Relaxed structures from a DFT study of one H2 molecule in amorphous SiO2 of ordinary density, built by bond switching

They can include metastable forms, forms that only their symmetry keeps from distorting, and reference structures, such as a clean host or a free molecule. Many lattices were held, and may come from another functional. Learned potentials proposed many of the starting structures, and made any amorphous part.

A cell of the film with one added H2 (2 H, 72 O and 36 Si atoms), relaxed in r2SCAN+rVV10:
110
Lattice="11.6134 0.1651 0.2211 0.1657 11.8812 -0.0289 0.2211 -0.0281 11.6669" pbc="T T T"
Si 5.794 10.823 0.467
O 10.467 6.27 0.675
Si 11.543 2.913 1.027
Si 1.085 9.728 0.96
Si 9.485 5.09 1.133
O 11.634 8.677 1.074
O 7.209 11.135 1.167
O 11.194 1.367 1.304
O 4.498 2.255 1.251
O 1.343 3.131 1.499
O 6.399 4.396 1.535
O 2.468 9.129 1.482
O 4.771 10.347 1.607
O 10.392 3.861 1.666
O 0.586 10.804 2.05
O 9.652 11.381 1.965
O 8.535 5.686 2.312
Si 10.88 0.205 2.372
Si 3.733 9.416 2.421
Si 8.125 11.681 2.359
O 7.77 1.402 2.582
O 4.309 7.929 2.711
Si 4.227 2.126 2.824
Si 7.144 5.022 2.833
Si 1.72 3.578 3.013
O 3.375 0.773 3.068
O 1.467 5.157 3.174
O 3.3 3.365 3.287
O 6.141 6.068 3.517
O 6.548 8.649 3.582
O 5.552 2.089 3.746
Si 7.164 2.228 3.844
O 7.525 3.801 3.825
O 11.48 7.355 3.755
Si 5.448 7.498 3.773
O 3.345 10.198 3.813
O 7.758 10.935 3.761
O 10.825 0.805 3.867
O 9.114 8.676 3.868
O 0.827 2.683 4.034
Si 1.001 6.253 4.246
Si 7.741 9.417 4.314
Si 3.181 11.738 4.325
Si 10.15 7.717 4.614
Si 0.298 1.28 4.662
O 2.206 7.179 4.786
O 1.514 0.219 4.853
O 9.488 6.293 5.114
O 7.838 1.578 5.153
O 4.799 7.519 5.248
O 4.03 0.257 5.546
O 0.318 5.453 5.494
Si 3.354 7.289 5.926
O 7.466 9.316 5.906
H 2.688 2.914 5.961
O 10.663 8.489 5.95
O 11.15 1.693 6.283
Si 10.392 5.528 6.251
H 2.061 2.994 6.351
O 9.96 4.028 6.54
Si 7.658 1.171 6.704
O 3.374 5.848 6.679
O 3.09 8.537 6.948
Si 4.809 0.396 6.951
O 6.075 1.435 6.986
O 8.098 11.501 7.062
Si 7.095 10.228 7.193
O 5.572 10.796 7.197
Si 10.235 2.608 7.26
O 8.764 1.993 7.548
Si 10.823 7.976 7.474
O 10.296 6.44 7.595
O 0.758 7.835 7.674
O 4.157 3.621 7.985
O 3.817 0.96 8.093
Si 3.856 5.204 8.071
Si 2.024 8.699 8.166
O 9.946 8.967 8.381
O 7.219 9.393 8.55
O 11.031 2.78 8.649
O 5.19 6.003 8.551
O 1.549 10.206 8.55
Si 3.588 2.373 8.859
O 2.007 2.622 8.994
O 2.716 5.461 9.214
Si 0.55 2.178 9.49
O 2.65 8.084 9.521
O 0.593 0.582 9.686
Si 0.806 10.882 9.842
Si 10.142 9.143 9.974
Si 5.643 6.245 10.092
O 6.805 7.343 10.137
Si 7.217 8.891 10.075
O 10.881 10.549 10.23
O 4.308 2.355 10.306
Si 2.796 6.671 10.3
O 11.09 7.904 10.414
O 6.273 4.887 10.649
O 8.704 9.092 10.689
O 4.296 6.637 10.944
O 6.169 9.666 11.005
O 11.836 3.095 11.102
O 1.562 10.441 11.204
O 6.784 2.493 11.346
O 1.574 6.523 11.345
O 5.359 0.228 11.37
Si 5.294 1.829 11.469
O 8.715 4.457 11.639
Si 7.139 4.042 11.695
Si 11.716 7.341 11.797

A cell of the film with one added H2 (2 H, 72 O and 36 Si atoms), relaxed in r2SCAN+rVV10:
110
Lattice="11.6134 0.1651 0.2211 0.1657 11.8812 -0.0289 0.2211 -0.0281 11.6669" pbc="T T T"
Si 5.773 10.83 0.452
O 10.456 6.259 0.666
Si 11.56 2.914 1.024
Si 1.073 9.712 0.969
Si 9.484 5.075 1.135
O 11.616 8.667 1.072
O 7.187 11.152 1.151
O 11.223 1.365 1.297
O 4.482 2.272 1.257
O 1.355 3.142 1.502
O 2.448 9.104 1.502
O 6.404 4.374 1.559
O 4.755 10.325 1.584
O 10.4 3.851 1.664
O 9.644 11.403 1.93
O 0.568 10.789 2.054
O 8.542 5.669 2.322
Si 8.117 11.692 2.336
Si 10.876 0.207 2.36
Si 3.726 9.402 2.418
O 7.763 1.411 2.572
O 4.313 7.917 2.709
Si 4.224 2.126 2.831
Si 7.151 5.011 2.851
Si 1.721 3.58 3.021
O 3.38 0.766 3.066
O 1.475 5.16 3.183
O 3.297 3.359 3.309
O 6.149 6.064 3.527
O 6.558 8.645 3.563
O 7.765 10.933 3.734
O 5.551 2.085 3.75
Si 7.163 2.221 3.847
O 11.492 7.359 3.759
Si 5.456 7.497 3.77
O 3.349 10.191 3.809
O 10.814 0.809 3.855
O 7.527 3.795 3.85
O 9.122 8.674 3.86
O 0.819 2.684 4.032
Si 1.012 6.259 4.253
Si 7.747 9.418 4.294
Si 3.177 11.731 4.321
Si 10.159 7.72 4.613
Si 0.29 1.278 4.652
O 1.505 0.214 4.836
O 2.22 7.184 4.791
O 7.84 1.552 5.144
O 9.501 6.296 5.118
O 4.811 7.534 5.247
O 0.331 5.463 5.504
O 4.017 0.248 5.55
H 2.699 2.986 5.941
Si 3.369 7.299 5.93
O 10.666 8.5 5.947
O 7.463 9.328 5.885
O 11.146 1.691 6.276
Si 10.405 5.536 6.261
H 2.102 2.858 6.364
O 9.977 4.036 6.555
Si 7.656 1.164 6.7
O 3.396 5.86 6.685
Si 4.806 0.394 6.949
O 6.073 1.432 6.973
O 3.101 8.547 6.95
O 8.096 11.497 7.076
Si 7.092 10.221 7.184
O 5.571 10.795 7.199
Si 10.235 2.605 7.259
O 8.758 1.997 7.536
Si 10.828 7.991 7.472
O 10.304 6.454 7.599
O 0.763 7.853 7.672
O 4.163 3.628 7.986
O 3.824 0.965 8.097
Si 3.867 5.211 8.079
Si 2.034 8.709 8.167
O 9.951 8.986 8.374
O 7.212 9.358 8.525
O 5.199 6.007 8.572
O 1.566 10.216 8.558
O 11.021 2.754 8.656
Si 3.584 2.381 8.854
O 2 2.628 8.965
O 2.721 5.464 9.215
Si 0.555 2.175 9.49
O 2.653 8.086 9.521
O 0.618 0.584 9.712
Si 0.82 10.881 9.854
Si 10.14 9.155 9.969
Si 5.639 6.252 10.117
Si 7.211 8.897 10.064
O 6.801 7.351 10.169
O 10.892 10.553 10.232
O 4.282 2.371 10.312
Si 2.79 6.674 10.302
O 11.071 7.904 10.411
O 6.264 4.897 10.684
O 8.697 9.118 10.675
O 4.285 6.643 10.958
O 6.16 9.697 10.97
O 11.853 3.103 11.099
O 1.567 10.424 11.216
O 6.763 2.491 11.348
O 1.559 6.523 11.336
O 5.315 0.238 11.376
Si 5.268 1.839 11.473
O 8.709 4.438 11.649
Si 7.131 4.032 11.712
Si 11.7 7.336 11.79

A cell of the film with one added H2 (2 H, 72 O and 36 Si atoms), relaxed in r2SCAN+rVV10:
110
Lattice="12.2998 -0.1893 0.2126 -0.1886 11.4573 0.0332 0.2144 0.0324 11.7593" pbc="T T T"
Si 1.778 5.136 0.376
O 5.407 11.355 0.369
O 2.457 6.59 0.568
O 6.718 9.042 0.632
O 8.168 -0.066 0.708
Si 9.781 -0.104 0.729
O 10.017 9.824 0.978
O 0.322 5.033 1.12
Si 6.117 7.592 1.069
Si 10.543 8.32 1.148
Si 6.616 10.603 1.103
O 2.788 4.089 1.154
O 4.609 7.789 1.606
Si 1.149 9.27 1.577
O 10.375 0.762 1.922
Si 3.163 7.164 1.917
O 11.992 8.38 1.866
O 9.562 7.516 2.136
O 1.206 10.79 2.152
O 7.008 6.996 2.279
O 2.209 8.372 2.417
O 6.263 10.655 2.677
O 11.309 3.007 2.794
Si 2.882 4.337 2.775
Si 12.258 4.296 2.826
O 3.293 5.912 2.965
Si 8.288 7.516 3.127
Si 10.945 1.493 3.218
O 1.369 4.082 3.312
Si 1.271 0.026 3.589
O 3.79 3.31 3.623
O 11.593 5.447 3.742
O 8.01 9.009 3.716
O 12.222 0.722 3.83
O 2.5 1.013 3.966
Si 6.854 10.091 4.069
O 9.773 1.491 4.3
O 8.55 6.536 4.368
O 1.02 10.241 4.647
Si 3.229 2.246 4.735
O 0.623 7.591 4.674
O 7.514 11.34 4.845
O 5.651 9.36 4.886
O 3.026 8.502 5.146
Si 8.527 1.199 5.25
Si 12.034 6.091 5.168
O 7.601 2.547 5.268
Si 1.429 8.833 5.312
H 10.067 9.68 5.39
O 4.499 1.69 5.593
O 2.205 3.011 5.736
O 0.596 5.203 5.807
Si 4.326 9.212 5.806
Si 9.093 6.299 5.869
H 10.486 9.946 5.947
O 10.691 6.53 5.959
O 8.821 4.743 6.221
O 3.778 10.678 6.183
Si 7.605 3.697 6.413
O 6.244 4.542 6.533
Si 1.131 3.887 6.563
Si 4.629 0.552 6.746
O 9.122 1 6.747
O 8.326 7.316 6.878
O 0.969 8.974 6.856
O 6.163 0.213 7.209
O 12.156 2.745 7.164
O 4.705 8.43 7.174
O 4.308 5.86 7.483
O 7.73 2.941 7.847
Si 5.379 4.735 7.887
O 7.677 9.668 7.94
O 3.745 0.97 8.034
O 1.813 4.345 7.967
Si 4.034 7.304 8.136
Si 8.746 1.727 8.155
Si 8.283 8.184 8.245
O 4.674 3.357 8.253
O 2.453 7.4 8.29
Si 1.279 8.486 8.354
Si 6.816 10.944 8.456
Si 11.625 2.228 8.606
O 11.952 0.655 8.802
O 10.043 2.407 8.808
O 9.752 8.118 8.896
O 8.036 0.586 9.053
Si 4.048 2.159 9.097
O 6.187 5.236 9.217
O 12.299 7.575 9.247
O 1.806 9.762 9.187
O 7.347 7.55 9.373
Si 1.605 3.792 9.472
O 4.738 7.388 9.597
O 5.759 10.568 9.627
O 2.666 2.607 9.786
O 12.388 3.044 9.787
Si 10.989 8.26 9.905
Si 6.153 6.677 9.969
O 11.284 9.828 9.972
Si 11.849 -0.109 10.221
O 5.125 1.604 10.17
O 1.844 4.94 10.563
Si 1.957 10.453 10.631
Si 5.136 0.052 10.652
O 0.987 0.127 10.761
O 3.414 11.071 10.785
O 10.656 0.509 11.126
O 10.766 7.689 11.414
O 6.327 6.602 11.571
O 1.764 9.338 11.776

A cell of the film with one added H2 (2 H, 72 O and 36 Si atoms), relaxed in r2SCAN+rVV10:
110
Lattice="12.2998 -0.1893 0.2126 -0.1886 11.4573 0.0332 0.2144 0.0324 11.7593" pbc="T T T"
Si 1.776 5.143 0.366
O 5.415 11.362 0.363
O 2.456 6.597 0.558
O 6.719 9.045 0.628
O 8.173 -0.063 0.699
Si 9.785 -0.107 0.727
O 10.012 9.818 0.966
O 2.786 4.095 1.145
O 0.321 5.041 1.112
Si 6.117 7.596 1.069
Si 10.537 8.313 1.135
Si 6.621 10.606 1.098
O 4.607 7.795 1.6
Si 1.141 9.273 1.565
O 10.374 0.746 1.931
Si 3.161 7.171 1.909
O 11.988 8.375 1.85
O 9.558 7.511 2.126
O 1.19 10.792 2.146
O 7.003 7.005 2.284
O 2.205 8.378 2.405
O 6.271 10.66 2.671
O 11.314 3.003 2.773
Si 2.879 4.342 2.766
Si 12.257 4.297 2.814
O 3.288 5.917 2.957
Si 8.29 7.521 3.124
Si 10.945 1.495 3.215
O 1.366 4.086 3.303
Si 1.263 0.024 3.585
O 3.784 3.312 3.615
O 11.59 5.443 3.736
O 8.02 9.015 3.712
O 12.218 0.725 3.838
O 2.497 1.009 3.957
Si 6.862 10.095 4.064
O 9.77 1.513 4.295
O 8.552 6.542 4.366
O 1.01 10.235 4.639
Si 3.224 2.245 4.725
O 0.632 7.584 4.665
O 7.523 11.344 4.839
O 5.658 9.368 4.881
O 3.034 8.506 5.124
Si 8.526 1.208 5.244
Si 12.038 6.088 5.16
O 7.592 2.548 5.27
Si 1.436 8.829 5.3
O 4.493 1.69 5.584
O 2.2 3.009 5.727
O 0.592 5.199 5.803
Si 4.329 9.216 5.794
Si 9.099 6.298 5.864
O 10.698 6.535 5.952
O 8.829 4.739 6.203
O 3.775 10.679 6.177
Si 7.611 3.701 6.413
O 6.255 4.553 6.538
Si 1.128 3.883 6.558
Si 4.623 0.554 6.739
O 9.127 1 6.739
O 0.992 8.965 6.847
O 8.341 7.311 6.882
O 6.157 0.215 7.202
O 12.155 2.741 7.162
O 4.705 8.431 7.162
O 4.309 5.863 7.492
O 7.747 2.947 7.847
Si 5.384 4.739 7.889
O 7.654 9.657 7.927
O 3.74 0.975 8.027
O 1.812 4.344 7.961
Si 8.751 1.72 8.149
Si 4.046 7.312 8.139
O 4.682 3.355 8.241
Si 8.292 8.188 8.243
O 2.467 7.413 8.315
Si 1.291 8.497 8.353
Si 6.808 10.94 8.445
Si 11.631 2.219 8.605
H 10.675 5.494 8.604
O 11.962 0.648 8.802
O 10.048 2.386 8.815
O 9.766 8.186 8.88
O 8.033 0.578 9.04
H 10.224 5.06 9.011
Si 4.053 2.162 9.089
O 6.188 5.233 9.224
O 12.305 7.59 9.237
O 1.807 9.785 9.177
O 7.386 7.529 9.382
Si 1.608 3.793 9.468
O 4.769 7.406 9.589
O 5.757 10.566 9.621
O 2.678 2.618 9.785
O 12.396 3.034 9.786
Si 10.997 8.274 9.903
Si 6.172 6.677 9.971
O 11.319 9.832 10.016
Si 11.866 -0.097 10.232
O 5.132 1.604 10.159
Si 5.141 0.054 10.647
O 1.84 4.946 10.555
Si 1.962 10.467 10.626
O 1.009 0.156 10.763
O 3.422 11.072 10.787
O 10.67 0.519 11.134
O 10.756 7.678 11.401
O 6.334 6.603 11.573
O 1.758 9.346 11.765

A cell of the film with one added H2 (2 H, 72 O and 36 Si atoms), relaxed in r2SCAN+rVV10:
110
Lattice="12.2998 -0.1893 0.2126 -0.1886 11.4573 0.0332 0.2144 0.0324 11.7593" pbc="T T T"
Si 1.78 5.151 0.396
O 5.434 11.359 0.359
O 2.444 6.612 0.593
O 6.73 9.041 0.63
O 8.199 -0.076 0.717
Si 9.813 -0.088 0.706
H 0.692 1.912 0.678
H 1.328 2.149 0.986
O 10.081 9.855 0.989
O 0.324 5.034 1.136
Si 6.12 7.593 1.064
Si 6.637 10.603 1.102
O 2.812 4.124 1.174
Si 10.564 8.335 1.153
O 4.617 7.794 1.611
Si 1.158 9.278 1.599
O 10.429 0.832 1.849
Si 3.167 7.182 1.936
O 12.011 8.367 1.877
O 9.563 7.542 2.128
O 1.196 10.798 2.175
O 7.019 6.989 2.265
O 2.226 8.396 2.443
O 6.272 10.656 2.673
Si 12.259 4.312 2.846
Si 2.888 4.362 2.797
O 11.277 3.048 2.857
O 3.291 5.937 2.994
Si 8.292 7.518 3.12
Si 10.935 1.51 3.201
O 1.372 4.089 3.321
Si 1.256 0.052 3.602
O 3.796 3.331 3.64
O 8 9.001 3.722
O 12.204 0.741 3.832
O 11.611 5.48 3.753
O 2.485 1.043 3.973
Si 6.839 10.078 4.071
O 9.726 1.429 4.239
O 8.566 6.532 4.354
Si 3.228 2.266 4.748
O 0.595 7.636 4.685
O 1 10.281 4.677
O 5.628 9.342 4.872
O 7.481 11.32 4.873
Si 8.51 1.181 5.237
Si 12.038 6.117 5.182
O 2.999 8.518 5.159
O 7.599 2.538 5.256
Si 1.407 8.867 5.332
O 4.495 1.695 5.601
O 2.217 3.041 5.753
O 0.622 5.243 5.819
Si 4.311 9.211 5.807
Si 9.092 6.293 5.862
O 10.688 6.529 5.976
O 8.822 4.734 6.204
O 3.782 10.683 6.184
Si 7.609 3.688 6.402
O 6.249 4.53 6.526
Si 1.143 3.921 6.576
O 9.138 1.002 6.725
Si 4.628 0.555 6.751
O 8.314 7.306 6.867
O 0.947 8.998 6.876
O 6.163 0.217 7.213
O 12.161 2.785 7.163
O 4.688 8.422 7.173
O 4.31 5.845 7.456
O 7.741 2.934 7.836
Si 5.379 4.725 7.875
O 7.686 9.667 7.927
O 3.74 0.965 8.04
O 1.82 4.363 7.988
Si 8.761 1.72 8.139
Si 4.012 7.281 8.115
O 4.675 3.346 8.243
O 2.426 7.354 8.235
Si 8.264 8.171 8.236
Si 1.271 8.456 8.352
Si 6.824 10.941 8.449
Si 11.637 2.239 8.598
O 11.975 0.665 8.765
O 10.053 2.404 8.797
O 9.722 8.069 8.912
O 8.052 0.58 9.037
Si 4.049 2.155 9.098
O 6.173 5.229 9.213
O 12.289 7.548 9.243
O 1.848 9.694 9.207
O 7.291 7.561 9.344
Si 1.611 3.797 9.489
O 4.689 7.358 9.59
O 5.772 10.563 9.624
O 2.675 2.613 9.795
O 12.395 3.042 9.792
Si 10.979 8.247 9.89
O 11.273 9.818 9.889
Si 6.119 6.673 9.959
Si 11.853 -0.129 10.166
O 5.132 1.6 10.166
Si 5.149 0.049 10.648
O 1.848 4.942 10.585
Si 1.976 10.428 10.63
O 0.988 0.086 10.712
O 3.426 11.066 10.786
O 10.663 0.49 11.076
O 10.777 7.715 11.415
O 6.312 6.61 11.559
O 1.782 9.346 11.802

A cell of the film with one added H2 (2 H, 72 O and 36 Si atoms), relaxed in r2SCAN+rVV10:
110
Lattice="12.2998 -0.1893 0.2126 -0.1886 11.4573 0.0332 0.2144 0.0324 11.7593" pbc="T T T"
Si 1.79 5.146 0.379
O 5.408 11.355 0.37
O 2.467 6.601 0.572
O 6.721 9.045 0.628
O 8.171 -0.064 0.694
Si 9.783 -0.097 0.723
O 10.026 9.834 0.974
O 0.332 5.044 1.119
Si 6.12 7.595 1.069
Si 10.55 8.329 1.149
Si 6.621 10.605 1.1
O 2.798 4.099 1.159
H 5.79 4.09 1.356
O 4.617 7.795 1.618
Si 1.152 9.28 1.576
O 10.365 0.771 1.92
Si 3.168 7.175 1.924
O 11.995 8.39 1.874
H 6.016 4.245 2.049
O 9.568 7.523 2.133
O 1.209 10.804 2.145
O 7.018 7.001 2.273
O 2.216 8.387 2.416
O 6.277 10.657 2.675
O 11.314 3.013 2.78
Si 2.887 4.347 2.781
Si 12.264 4.302 2.821
O 3.288 5.924 2.975
Si 8.296 7.52 3.125
Si 10.941 1.504 3.211
O 1.371 4.086 3.311
Si 1.266 0.036 3.583
O 3.788 3.322 3.64
O 11.597 5.45 3.74
O 8.017 9.008 3.723
O 12.216 0.729 3.824
O 2.494 1.023 3.966
Si 6.862 10.093 4.07
O 9.77 1.51 4.296
O 8.555 6.532 4.361
O 1.008 10.248 4.636
Si 3.222 2.252 4.743
O 0.619 7.601 4.666
O 7.524 11.341 4.847
O 5.654 9.366 4.885
O 3.024 8.512 5.131
Si 8.527 1.208 5.247
Si 12.038 6.096 5.164
O 7.593 2.55 5.269
Si 1.426 8.842 5.302
O 4.49 1.691 5.6
O 2.197 3.012 5.745
O 0.609 5.218 5.805
Si 4.324 9.214 5.799
Si 9.095 6.298 5.864
O 10.694 6.527 5.957
O 8.816 4.744 6.221
O 3.777 10.678 6.184
Si 7.6 3.699 6.416
O 6.238 4.542 6.538
Si 1.13 3.9 6.568
O 9.128 1.009 6.743
Si 4.624 0.551 6.75
O 0.97 8.984 6.846
O 8.334 7.321 6.871
O 6.16 0.215 7.209
O 12.147 2.771 7.171
O 4.695 8.419 7.162
O 4.293 5.85 7.48
O 7.728 2.942 7.849
Si 5.367 4.73 7.888
O 7.672 9.669 7.933
O 3.74 0.961 8.04
O 1.815 4.355 7.972
Si 4.02 7.297 8.126
Si 8.748 1.729 8.153
O 4.665 3.348 8.25
Si 8.275 8.184 8.241
O 2.438 7.394 8.274
Si 1.272 8.488 8.342
Si 6.816 10.945 8.453
Si 11.623 2.246 8.612
O 11.962 0.676 8.803
O 10.04 2.413 8.813
O 9.735 8.123 8.911
O 8.039 0.585 9.048
Si 4.039 2.154 9.099
O 6.164 5.23 9.224
O 12.287 7.583 9.23
O 1.806 9.757 9.182
O 7.324 7.543 9.351
Si 1.605 3.801 9.476
O 4.717 7.385 9.59
O 5.763 10.569 9.628
O 2.656 2.606 9.785
O 12.384 3.067 9.793
Si 10.985 8.271 9.902
Si 6.134 6.678 9.964
O 11.283 9.839 9.959
Si 11.854 -0.101 10.215
O 5.116 1.602 10.175
O 1.861 4.947 10.566
Si 1.958 10.449 10.626
Si 5.136 0.049 10.653
O 0.994 0.128 10.753
O 3.418 11.058 10.784
O 10.665 0.518 11.125
O 10.779 7.701 11.414
O 6.318 6.614 11.564
O 1.758 9.337 11.773

A cell of the film with one added H2 (2 H, 72 O and 36 Si atoms), relaxed in r2SCAN+rVV10:
110
Lattice="12.2998 -0.1893 0.2126 -0.1886 11.4573 0.0332 0.2144 0.0324 11.7593" pbc="T T T"
Si 1.773 5.16 0.391
O 5.381 11.361 0.358
H 1.038 2.057 0.577
H 0.35 2.341 0.551
O 2.452 6.614 0.585
O 6.69 9.047 0.622
O 8.149 -0.076 0.653
Si 9.762 -0.069 0.701
O 10.045 9.879 0.991
O 0.314 5.066 1.134
Si 6.095 7.594 1.059
Si 6.598 10.61 1.083
O 2.79 4.123 1.174
Si 10.55 8.365 1.151
O 4.606 7.791 1.645
Si 1.153 9.293 1.573
O 10.295 0.853 1.882
Si 3.149 7.184 1.942
O 11.992 8.415 1.882
O 9.559 7.556 2.122
O 1.224 10.826 2.117
O 7.02 6.985 2.237
O 2.206 8.404 2.428
O 6.264 10.682 2.66
O 11.249 3.06 2.812
Si 12.235 4.323 2.834
Si 2.856 4.361 2.797
O 3.249 5.939 3.001
Si 8.28 7.526 3.105
Si 10.902 1.531 3.192
O 1.339 4.081 3.315
Si 1.248 0.063 3.55
O 3.77 3.342 3.647
O 11.581 5.481 3.748
O 7.976 9.009 3.702
O 12.194 0.748 3.752
O 2.465 1.051 3.961
Si 6.831 10.1 4.056
O 9.758 1.477 4.304
O 8.548 6.547 4.347
O 0.973 10.277 4.606
Si 3.2 2.271 4.747
O 0.58 7.634 4.669
O 7.494 11.338 4.849
O 5.614 9.376 4.861
O 2.981 8.537 5.125
Si 8.506 1.199 5.249
Si 12.015 6.122 5.174
O 7.585 2.55 5.261
Si 1.387 8.881 5.291
O 4.466 1.701 5.6
O 2.181 3.036 5.752
O 0.6 5.249 5.808
Si 4.292 9.223 5.786
Si 9.07 6.313 5.856
O 10.668 6.539 5.97
O 8.788 4.758 6.208
O 3.755 10.687 6.182
Si 7.581 3.704 6.404
O 6.212 4.535 6.522
Si 1.113 3.927 6.572
Si 4.6 0.56 6.749
O 9.099 1.003 6.749
O 0.923 9.04 6.833
O 8.299 7.336 6.857
O 4.666 8.415 7.142
O 6.137 0.227 7.207
O 12.124 2.804 7.167
O 4.262 5.844 7.439
O 7.712 2.954 7.84
Si 5.333 4.728 7.866
O 7.664 9.689 7.931
O 3.709 0.963 8.037
O 1.794 4.375 7.98
Si 3.968 7.286 8.084
Si 8.724 1.738 8.153
O 4.631 3.347 8.232
O 2.38 7.376 8.183
Si 8.226 8.186 8.235
Si 1.233 8.486 8.308
Si 6.795 10.958 8.451
Si 11.604 2.269 8.607
O 11.963 0.703 8.788
O 10.019 2.418 8.81
O 9.668 8.072 8.938
O 8.008 0.602 9.053
Si 4.006 2.159 9.092
O 6.116 5.235 9.208
O 12.244 7.59 9.199
O 1.813 9.713 9.177
O 7.226 7.571 9.315
Si 1.58 3.817 9.483
O 4.63 7.366 9.567
O 5.737 10.575 9.619
O 2.626 2.614 9.781
O 12.353 3.095 9.79
Si 6.06 6.685 9.944
Si 10.946 8.278 9.881
O 11.212 9.854 9.869
Si 11.826 -0.107 10.178
O 5.087 1.611 10.166
Si 5.109 0.057 10.642
O 1.841 4.956 10.58
Si 1.947 10.419 10.612
O 0.958 0.069 10.725
O 3.389 11.068 10.771
O 10.652 0.525 11.098
O 10.784 7.748 11.412
O 6.257 6.627 11.544
O 1.765 9.319 11.771

A cell of the film with one added H2 (2 H, 72 O and 36 Si atoms), relaxed in r2SCAN+rVV10:
110
Lattice="12.2998 -0.1893 0.2126 -0.1886 11.4573 0.0332 0.2144 0.0324 11.7593" pbc="T T T"
Si 1.822 5.101 0.407
O 5.451 11.307 0.401
O 2.501 6.555 0.601
O 8.213 -0.112 0.737
O 6.764 8.996 0.667
Si 9.825 -0.148 0.762
O 10.063 9.781 1.01
Si 6.163 7.546 1.106
Si 6.661 10.557 1.137
O 2.832 4.053 1.185
O 0.366 4.999 1.152
Si 10.587 8.277 1.183
O 4.656 7.744 1.644
Si 1.191 9.231 1.609
O 12.037 8.337 1.9
O 10.413 0.717 1.959
Si 3.206 7.126 1.952
O 9.607 7.473 2.172
O 1.244 10.752 2.185
O 7.055 6.951 2.315
O 2.256 8.338 2.447
Si 0 4.445 2.642
O 6.312 10.609 2.711
O 11.351 2.966 2.816
Si 2.922 4.297 2.807
O 3.328 5.873 3.001
Si 10.986 1.455 3.249
Si 8.334 7.472 3.164
O 1.409 4.038 3.342
O 3.83 3.27 3.656
Si 1.12 11.443 3.655
O 11.636 5.404 3.776
O 8.056 8.963 3.756
O 12.261 0.684 3.865
O 2.54 0.97 3.999
Si 6.901 10.047 4.105
O 9.813 1.46 4.332
O 8.596 6.49 4.404
O 0.667 7.55 4.702
O 1.05 10.199 4.679
Si 3.269 2.204 4.767
O 5.696 9.323 4.924
O 7.563 11.298 4.878
Si 12.08 6.049 5.2
O 3.069 8.466 5.173
Si 8.569 1.162 5.281
O 7.641 2.507 5.304
Si 1.47 8.793 5.342
O 4.539 1.647 5.625
O 2.247 2.969 5.769
O 0.645 5.164 5.838
Si 4.367 9.172 5.84
Si 9.14 6.254 5.905
O 10.738 6.486 5.994
O 3.819 10.637 6.221
O 8.867 4.698 6.259
Si 7.648 3.656 6.45
Si 1.175 3.847 6.597
O 6.287 4.502 6.569
Si 4.67 0.512 6.781
O 9.168 0.959 6.777
O 8.377 7.273 6.915
O 1.015 8.927 6.887
O 6.205 0.174 7.241
O 12.198 2.709 7.199
O 4.742 8.386 7.207
O 4.347 5.817 7.519
O 7.775 2.899 7.884
Si 5.421 4.694 7.922
O 1.858 4.304 8.001
O 7.716 9.626 7.965
O 3.787 0.931 8.069
Si 8.791 1.682 8.187
Si 4.075 7.261 8.173
O 4.718 3.314 8.287
O 2.494 7.357 8.331
Si 8.324 8.144 8.28
Si 1.32 8.444 8.387
Si 6.858 10.901 8.486
Si 11.669 2.188 8.64
O 11.995 0.616 8.837
O 10.086 2.366 8.84
O 9.791 8.096 8.936
O 8.081 0.54 9.083
Si 4.091 2.118 9.132
O 0.038 7.725 9.064
O 1.846 9.723 9.217
O 6.228 5.193 9.251
O 7.384 7.512 9.405
Si 1.649 3.753 9.507
O 0.132 3.195 9.608
O 4.779 7.343 9.633
O 5.803 10.524 9.658
O 2.711 2.57 9.822
H 9.349 4.822 9.889
Si 11.032 8.222 9.941
Si 6.196 6.634 10.004
O 11.338 9.787 10.019
O 5.168 1.559 10.205
Si 11.897 -0.147 10.257
H 9.411 5.375 10.385
O 1.887 4.903 10.595
Si 5.181 0.007 10.684
Si 2.001 10.413 10.661
O 1.038 0.095 10.791
O 3.461 11.023 10.816
O 10.704 0.47 11.164
O 10.809 7.644 11.449
O 6.373 6.559 11.606
O 1.802 9.3 11.807
